Relaxed structures from a DFT study of CH3C(CH2)NC(CH3)NC(CH2)CH3 adsorbed on Ni-terminated δ-Ni2Si(100) (axes b < a < c)

They can include metastable forms and reference structures, such as a clean host or a free molecule. Learned potentials proposed many of the starting structures, and made any amorphous part.

A slab (C8H13N2Ni72Si36), relaxed in rev-vdW-DF2 with the first 48 atoms held:
131
Lattice="13.1821 0 0 -5.6624 11.904 0 0 0 25" pbc="T T F"
Ni -0.02 1.707 6
Ni 10.021 3.691 6
Ni 6.881 5.675 6
Ni 3.74 7.659 6
Ni 0.599 9.643 6
Ni -2.542 11.627 6
Ni 4.464 1.849 6.646
Ni 1.323 3.833 6.646
Ni -1.818 5.817 6.646
Ni 8.223 7.801 6.646
Ni 5.083 9.785 6.646
Ni 1.942 11.769 6.646
Si 8.826 1.8 6.872
Si 5.686 3.784 6.872
Si 2.545 5.768 6.872
Si -0.596 7.752 6.872
Si -3.737 9.736 6.872
Si 6.305 11.72 6.872
Si 2.235 1.8 7.232
Si -0.905 3.784 7.232
Si 9.136 5.768 7.232
Si 5.995 7.752 7.232
Si 2.854 9.736 7.232
Si -0.286 11.72 7.232
Ni 11.055 1.849 7.459
Ni 7.914 3.833 7.459
Ni 4.773 5.817 7.459
Ni 1.632 7.801 7.459
Ni -1.508 9.785 7.459
Ni -4.649 11.769 7.459
Ni 6.571 1.707 8.104
Ni 3.43 3.691 8.104
Ni 0.289 5.675 8.104
Ni -2.851 7.659 8.104
Ni 7.19 9.643 8.104
Ni 4.049 11.627 8.104
Ni 3.47 0.277 8.508
Ni 0.33 2.261 8.508
Ni 10.371 4.245 8.508
Ni 7.23 6.229 8.508
Ni 4.09 8.213 8.508
Ni 0.949 10.197 8.508
Ni 12.169 0.135 9.154
Ni 9.028 2.119 9.154
Ni 5.887 4.103 9.154
Ni 2.747 6.087 9.154
Ni -0.394 8.071 9.154
Ni -3.535 10.055 9.154
Si 7.811 0.179 9.344
Si 4.669 2.164 9.346
Si 1.527 4.144 9.318
Si -1.623 6.133 9.327
Si 8.415 8.118 9.345
Si 5.279 10.108 9.366
Si 1.193 0.142 9.784
Si 11.236 2.134 9.783
Si 8.086 4.116 9.786
Si 4.953 6.109 9.785
Si 1.816 8.091 9.767
Si -1.323 10.078 9.776
Ni 5.566 0.108 9.915
Ni 2.422 2.085 9.914
Ni -0.717 4.078 9.921
Ni 9.317 6.056 9.918
Ni 6.173 8.046 9.924
Ni 3.036 10.023 9.955
Ni 6.902 2.21 10.536
Ni 3.777 4.192 10.513
Ni -2.555 8.192 10.51
Ni 7.497 10.155 10.532
Ni 10.041 0.238 10.594
Ni 0.635 6.209 10.589
Ni 0.022 1.754 11.038
Ni 10.04 3.74 11.036
Ni 6.916 5.74 11.029
Ni -2.505 11.687 11.03
Ni 3.729 7.71 11.068
Ni 0.657 9.674 11.052
Ni 1.292 3.809 11.546
Ni 4.457 1.822 11.581
Ni -1.823 5.76 11.56
Ni 8.208 7.777 11.581
Ni 5.013 9.764 11.605
Ni 1.966 11.734 11.579
Si 2.525 5.673 12.047
Si -0.679 7.686 11.988
Si 2.226 1.781 12.244
Si 8.789 1.76 12.216
Ni 11.067 1.855 12.206
Ni 7.878 3.82 12.207
Ni 4.773 5.78 12.206
Ni -1.531 9.768 12.186
Ni -4.657 11.732 12.204
Si -0.27 11.692 12.232
Si 6.271 11.653 12.207
Si 5.629 3.693 12.329
Si -0.896 3.781 12.272
Si 9.131 5.75 12.253
Si 5.966 7.748 12.251
Si -3.785 9.65 12.308
Ni 1.569 7.725 12.352
Si 2.795 9.706 12.392
Ni 6.556 1.662 12.889
Ni 3.391 3.658 12.862
Ni -2.853 7.609 12.859
Ni 7.163 9.605 12.874
Ni 0.286 5.635 13.025
Ni 4.068 11.689 13
N 2.674 9.727 14.228
N 1.468 7.802 14.265
C 3.195 10.974 14.749
C 0.583 6.814 14.794
H -1.139 8.136 14.846
H 5.234 10.249 14.834
H 6.928 0.055 14.856
H 2.073 5.242 14.89
C 1.01 5.488 14.946
C 2.017 8.79 14.946
C 4.578 11.119 14.907
C 7.88 0.012 15.412
C -0.699 7.306 15.424
H 10.628 0.077 15.453
H 8.302 1.025 15.469
H 0.38 4.798 15.512
H -1.433 6.49 15.49
H -0.513 7.675 16.448
C 1.99 8.851 16.445
H 1.994 11.592 16.444
H 2.912 9.317 16.819
H 1.136 9.445 16.805
H 1.907 7.838 16.86

A slab (C8H13N2Ni72Si36), relaxed in rev-vdW-DF2 with the first 48 atoms held:
131
Lattice="13.1821 0 0 -5.6624 11.904 0 0 0 25" pbc="T T F"
Ni -0.02 1.707 6
Ni 10.021 3.691 6
Ni 6.881 5.675 6
Ni 3.74 7.659 6
Ni 0.599 9.643 6
Ni -2.542 11.627 6
Ni 4.464 1.849 6.646
Ni 1.323 3.833 6.646
Ni -1.818 5.817 6.646
Ni 8.223 7.801 6.646
Ni 5.083 9.785 6.646
Ni 1.942 11.769 6.646
Si 8.826 1.8 6.872
Si 5.686 3.784 6.872
Si 2.545 5.768 6.872
Si -0.596 7.752 6.872
Si -3.737 9.736 6.872
Si 6.305 11.72 6.872
Si 2.235 1.8 7.232
Si -0.905 3.784 7.232
Si 9.136 5.768 7.232
Si 5.995 7.752 7.232
Si 2.854 9.736 7.232
Si -0.286 11.72 7.232
Ni 11.055 1.849 7.459
Ni 7.914 3.833 7.459
Ni 4.773 5.817 7.459
Ni 1.632 7.801 7.459
Ni -1.508 9.785 7.459
Ni -4.649 11.769 7.459
Ni 6.571 1.707 8.104
Ni 3.43 3.691 8.104
Ni 0.289 5.675 8.104
Ni -2.851 7.659 8.104
Ni 7.19 9.643 8.104
Ni 4.049 11.627 8.104
Ni 3.47 0.277 8.508
Ni 0.33 2.261 8.508
Ni 10.371 4.245 8.508
Ni 7.23 6.229 8.508
Ni 4.09 8.213 8.508
Ni 0.949 10.197 8.508
Ni 12.169 0.135 9.154
Ni 9.028 2.119 9.154
Ni 5.887 4.103 9.154
Ni 2.747 6.087 9.154
Ni -0.394 8.071 9.154
Ni -3.535 10.055 9.154
Si 7.807 0.169 9.279
Si 1.527 4.152 9.349
Si -1.616 6.139 9.343
Si 4.658 2.169 9.355
Si 8.418 8.122 9.356
Si 5.285 10.105 9.371
Si 1.834 8.104 9.713
Si 1.187 0.136 9.789
Si 11.251 2.143 9.765
Si 8.077 4.122 9.773
Si 4.937 6.109 9.8
Si -1.314 10.066 9.794
Ni 5.556 0.104 9.891
Ni 2.418 2.084 9.924
Ni -0.71 4.094 9.927
Ni 9.319 6.06 9.923
Ni 6.166 8.044 9.923
Ni 3.042 10.019 9.945
Ni 10.067 0.21 10.544
Ni 3.758 4.19 10.524
Ni -2.543 8.187 10.519
Ni 7.49 10.15 10.539
Ni 6.851 2.208 10.585
Ni 0.69 6.283 10.6
Ni 0.021 1.753 11.024
Ni 10.045 3.75 11.022
Ni 6.917 5.766 11.011
Ni -2.515 11.68 11.037
Ni 3.646 7.695 11.128
Ni 0.692 9.557 11.117
Ni 1.917 11.71 11.479
Ni 4.482 1.79 11.602
Ni 1.294 3.788 11.574
Ni -1.831 5.783 11.569
Ni 8.207 7.788 11.591
Ni 5.013 9.771 11.623
Si 8.798 1.808 11.904
Si -0.641 7.674 12.107
Ni 11.059 1.83 12.172
Ni 7.871 3.856 12.179
Si 2.513 5.64 12.169
Ni 4.785 5.75 12.2
Si 5.956 7.744 12.239
Ni -1.53 9.758 12.191
Ni -4.695 11.731 12.201
Si -0.261 11.669 12.2
Si 2.231 1.76 12.251
Si 5.634 3.643 12.343
Si -0.928 3.756 12.264
Si 9.137 5.768 12.26
Si -3.79 9.659 12.324
Si 6.215 11.626 12.319
Si 2.832 9.704 12.363
Ni 1.606 7.647 12.634
Ni 3.397 3.628 12.881
Ni 0.228 5.575 12.92
Ni -2.848 7.619 12.88
Ni 7.146 9.598 12.903
Ni 3.925 11.772 12.907
Ni 6.677 1.623 13.023
N 2.571 9.581 14.194
C 2.276 8.209 14.518
N 2.837 11.811 14.527
H 4.337 7.551 14.567
C 0.937 7.779 14.592
H 0.121 8.504 14.607
H 9.747 2.243 14.659
C 7.89 1.142 14.858
C 6.505 1.281 15.04
C 2.37 10.648 14.982
H 5.851 0.415 15.13
H 0.727 6.824 15.091
C 3.408 7.445 15.146
H 8.369 3.219 15.248
H 3.17 6.376 15.233
C 8.841 2.229 15.284
H 6.143 2.2 15.507
H 3.603 7.844 16.159
H 0.617 10.284 16.197
H 9.162 2.023 16.322
C 1.694 10.484 16.312
H 2.125 9.619 16.837
H 1.821 11.381 16.927

A slab (C8H13N2Ni72Si36), relaxed in rev-vdW-DF2 with the first 48 atoms held:
131
Lattice="13.1821 0 0 -5.6624 11.904 0 0 0 25" pbc="T T F"
Ni -0.02 1.707 6
Ni 10.021 3.691 6
Ni 6.881 5.675 6
Ni 3.74 7.659 6
Ni 0.599 9.643 6
Ni -2.542 11.627 6
Ni 4.464 1.849 6.646
Ni 1.323 3.833 6.646
Ni -1.818 5.817 6.646
Ni 8.223 7.801 6.646
Ni 5.083 9.785 6.646
Ni 1.942 11.769 6.646
Si 8.826 1.8 6.872
Si 5.686 3.784 6.872
Si 2.545 5.768 6.872
Si -0.596 7.752 6.872
Si -3.737 9.736 6.872
Si 6.305 11.72 6.872
Si 2.235 1.8 7.232
Si -0.905 3.784 7.232
Si 9.136 5.768 7.232
Si 5.995 7.752 7.232
Si 2.854 9.736 7.232
Si -0.286 11.72 7.232
Ni 11.055 1.849 7.459
Ni 7.914 3.833 7.459
Ni 4.773 5.817 7.459
Ni 1.632 7.801 7.459
Ni -1.508 9.785 7.459
Ni -4.649 11.769 7.459
Ni 6.571 1.707 8.104
Ni 3.43 3.691 8.104
Ni 0.289 5.675 8.104
Ni -2.851 7.659 8.104
Ni 7.19 9.643 8.104
Ni 4.049 11.627 8.104
Ni 3.47 0.277 8.508
Ni 0.33 2.261 8.508
Ni 10.371 4.245 8.508
Ni 7.23 6.229 8.508
Ni 4.09 8.213 8.508
Ni 0.949 10.197 8.508
Ni 12.169 0.135 9.154
Ni 9.028 2.119 9.154
Ni 5.887 4.103 9.154
Ni 2.747 6.087 9.154
Ni -0.394 8.071 9.154
Ni -3.535 10.055 9.154
Si 7.796 0.179 9.27
Si 5.284 10.094 9.269
Si 4.659 2.175 9.361
Si 1.527 4.156 9.363
Si -1.613 6.14 9.364
Si 8.434 8.117 9.361
Si 1.194 0.14 9.785
Si 11.238 2.14 9.77
Si 8.084 4.114 9.786
Si 4.951 6.091 9.792
Si 1.806 8.076 9.796
Si -1.338 10.064 9.792
Ni 5.559 0.106 9.898
Ni 2.416 2.091 9.928
Ni -0.72 4.077 9.932
Ni 9.322 6.056 9.928
Ni 6.179 8.041 9.897
Ni 3.035 10.022 9.868
Ni 3.755 4.204 10.54
Ni 0.615 6.19 10.539
Ni -2.528 8.173 10.54
Ni 10.032 0.231 10.558
Ni 6.866 2.217 10.584
Ni 7.525 10.128 10.584
Ni 0.025 1.765 11.032
Ni 10.054 3.756 11.032
Ni 6.923 5.73 11.04
Ni -2.51 11.689 11.04
Ni 3.774 7.698 11.057
Ni 0.62 9.691 11.057
Ni 5.046 9.797 11.484
Ni 1.969 11.74 11.485
Ni 4.482 1.811 11.603
Ni 1.319 3.822 11.596
Ni -1.826 5.809 11.596
Ni 8.182 7.801 11.602
Si 8.811 1.759 11.999
Si 6.276 11.69 11.994
Ni 11.053 1.847 12.208
Ni 7.899 3.822 12.227
Ni 4.773 5.772 12.221
Ni 1.604 7.756 12.225
Si 5.965 7.762 12.199
Si 2.824 9.686 12.165
Ni -1.548 9.765 12.221
Si -0.264 11.696 12.202
Ni -4.652 11.751 12.227
Si 2.247 1.79 12.258
Si 5.644 3.67 12.312
Si -0.903 3.788 12.262
Si 2.509 5.69 12.336
Si 9.123 5.774 12.258
Si -0.651 7.685 12.336
Si -3.82 9.65 12.309
Ni 3.418 3.645 12.907
Ni 0.269 5.642 12.92
Ni -2.887 7.628 12.907
Ni 6.674 1.608 13.02
Ni 7.058 9.696 13.019
Ni 4.008 11.557 12.995
N 8.732 0.212 14.671
N 4.919 10.94 14.661
H 4.429 8.281 14.824
H 0.892 10.51 14.822
C 7.413 0.594 14.949
C 5.844 9.922 14.935
C 7.083 1.956 14.995
C 7.212 10.228 14.987
H 7.524 11.272 15.046
H 7.883 2.697 15.055
H 6.117 2.239 15.419
H 6.071 7.808 15.353
C 5.305 8.593 15.414
H 7.893 9.487 15.413
C 3.87 11.325 15.397
C 0.791 11.429 15.419
H -0.25 11.775 15.363
H 4.988 8.67 16.468
H 1.001 11.169 16.471
C 3.683 11.018 16.852
H 3.101 10.094 16.997
H 4.659 10.889 17.337
H 3.148 11.841 17.344
